Relaxed structures: Cmcm BaZnOS(001) on Fd-3m Si(111)

2 cells of BaZnOS(001) on 4 of Si(111), with [100] along [10-1]; the film is strained by +3.6% and −2.3% in the plane and −0.3% along its normal. The learned potential PET-MAD placed the film on the substrate, for up to three pairs of terminations. DFT then relaxed up to 6 Å on each side of the interface, with the rest of the substrate held and the rest of the film rigid, and the same atoms of each slab alone.

The interface (12 Ba, 4 H, 12 O, 12 S, 64 Si and 12 Zn atoms), relaxed in r2SCAN+rVV10:
116
Lattice="3.8403 0 0 0 13.3032 0 0 0 60.48" pbc="T T F"
H 0.012 0.006 7.639
H 1.932 3.332 7.639
H 0.012 6.657 7.639
H 1.932 9.983 7.639
Si 0.009 0.004 9.133
Si 1.929 3.33 9.133
Si 0.009 6.655 9.133
Si 1.929 9.981 9.133
Si 1.928 1.111 9.889
Si 0.008 4.437 9.889
Si 1.928 7.763 9.889
Si 0.008 11.088 9.889
Si 1.929 1.112 12.238
Si 0.009 4.438 12.238
Si 1.929 7.764 12.238
Si 0.009 11.09 12.238
Si 0.01 2.22 13.018
Si 1.93 5.546 13.018
Si 0.01 8.872 13.018
Si 1.93 12.198 13.018
Si 0 2.217 15.364
Si 1.92 5.543 15.364
Si 0 8.869 15.364
Si 1.92 12.195 15.364
Si 0 0 16.148
Si 1.92 3.326 16.148
Si 0 6.652 16.148
Si 1.92 9.977 16.148
Si 0 0 18.5
Si 1.92 3.326 18.5
Si 0 6.652 18.5
Si 1.92 9.977 18.5
Si 1.92 1.109 19.284
Si 0 4.434 19.284
Si 1.92 7.76 19.284
Si 0 11.086 19.284
Si 1.92 1.109 21.636
Si 0 4.434 21.636
Si 1.92 7.76 21.636
Si 0 11.086 21.636
Si 0 2.217 22.42
Si 1.92 5.543 22.42
Si 0 8.869 22.42
Si 1.92 12.195 22.42
Si 0 2.217 24.771
Si 1.92 5.543 24.771
Si 0 8.869 24.771
Si 1.92 12.195 24.771
Si 0 0 25.555
Si 1.92 3.326 25.555
Si 0 6.652 25.555
Si 1.92 9.977 25.555
Si 3.835 0.005 27.916
Si 1.917 3.31 27.916
Si 3.83 6.689 27.926
Si 1.911 9.995 27.893
Si 3.837 4.448 28.631
Si 1.915 1.102 28.74
Si 1.908 7.802 28.727
Si 3.831 11.093 28.666
Si 0.008 4.419 30.988
Si 3.827 11.104 30.992
Si 1.901 7.771 31.1
Si 1.911 0.976 31.159
Si 3.833 2.175 31.564
Si 1.929 5.497 31.678
Si 3.816 8.939 31.889
Si 1.906 12.068 31.955
S 3.78 9.341 34.004
Zn 1.864 11.447 34.225
Ba 1.808 6.723 34.714
O 3.735 5.516 35.921
O 1.832 11.733 36.024
Zn 1.826 0.034 37.207
S 3.745 1.33 37.188
Ba 1.822 3.935 37.377
Ba 3.749 10.681 37.404
Zn 3.739 6.734 37.455
S 1.82 8.051 37.457
O 3.741 5.435 38.902
O 1.822 12.176 38.918
Ba 3.743 0.257 40.408
S 1.822 2.909 40.406
Zn 3.741 4.186 40.406
Ba 1.823 6.908 40.408
S 3.742 9.56 40.406
Zn 1.821 10.838 40.406
O 3.741 5.455 41.93
O 1.821 12.107 41.93
Zn 1.823 0.083 43.447
S 3.742 1.36 43.446
Ba 1.821 4.014 43.447
Zn 3.743 6.735 43.447
S 1.822 8.012 43.446
Ba 3.741 10.666 43.447
O 3.742 5.467 44.971
O 1.822 12.119 44.971
Ba 3.743 0.257 46.486
S 1.822 2.909 46.485
Zn 3.741 4.186 46.485
Ba 1.823 6.908 46.486
S 3.742 9.56 46.485
Zn 1.821 10.838 46.485
O 3.74 5.543 47.946
O 1.815 12.045 48.044
Ba 1.82 4.031 49.427
Zn 1.818 0.049 49.497
S 3.737 1.355 49.468
Ba 3.747 10.561 49.533
Zn 3.742 6.662 49.712
S 1.822 7.985 49.662
O 3.74 5.035 50.814
O 1.814 12.23 51.119
Ba 3.739 0.188 52.25
Zn 3.738 3.879 52.268
S 1.818 2.761 52.843

The strained slab of Cmcm BaZnOS(001) alone (12 Ba, 12 O, 12 S and 12 Zn atoms), relaxed in r2SCAN+rVV10:
48
Lattice="3.8403 0 0 0 13.3032 0 0 0 32" pbc="T T F"
S 3.729 9.428 6.597
Ba 1.81 6.841 7.195
Zn 1.809 10.52 7.208
O 3.73 5.585 8.331
O 1.81 11.694 8.638
Zn 1.81 0.02 9.741
S 3.73 1.334 9.758
Ba 1.811 3.926 9.928
Zn 3.73 6.713 9.95
S 1.81 8.018 9.975
Ba 3.73 10.694 10.021
O 3.729 5.399 11.398
O 1.81 12.205 11.506
Ba 3.731 0.262 12.96
S 1.81 2.914 12.959
Zn 3.73 4.192 12.959
Ba 1.811 6.914 12.96
S 3.73 9.566 12.959
Zn 1.81 10.844 12.959
O 3.73 5.461 14.482
O 1.81 12.113 14.482
Zn 1.811 0.089 15.999
S 3.731 1.366 15.998
Ba 1.81 4.02 16
Zn 3.731 6.74 15.999
S 1.811 8.017 15.998
Ba 3.73 10.672 16
O 3.731 5.473 17.523
O 1.811 12.125 17.523
Ba 3.731 0.262 19.039
S 1.81 2.914 19.037
Zn 3.73 4.192 19.038
Ba 1.811 6.914 19.039
S 3.73 9.566 19.037
Zn 1.81 10.844 19.038
O 3.728 5.548 20.498
O 1.804 12.051 20.596
Zn 1.807 0.055 22.05
S 3.726 1.36 22.02
Ba 1.809 4.037 21.979
Ba 3.736 10.567 22.086
S 1.811 7.99 22.214
Zn 3.731 6.668 22.265
O 3.729 5.041 23.367
O 1.803 12.235 23.671
Ba 3.728 0.194 24.803
Zn 3.727 3.885 24.821
S 1.806 2.767 25.396
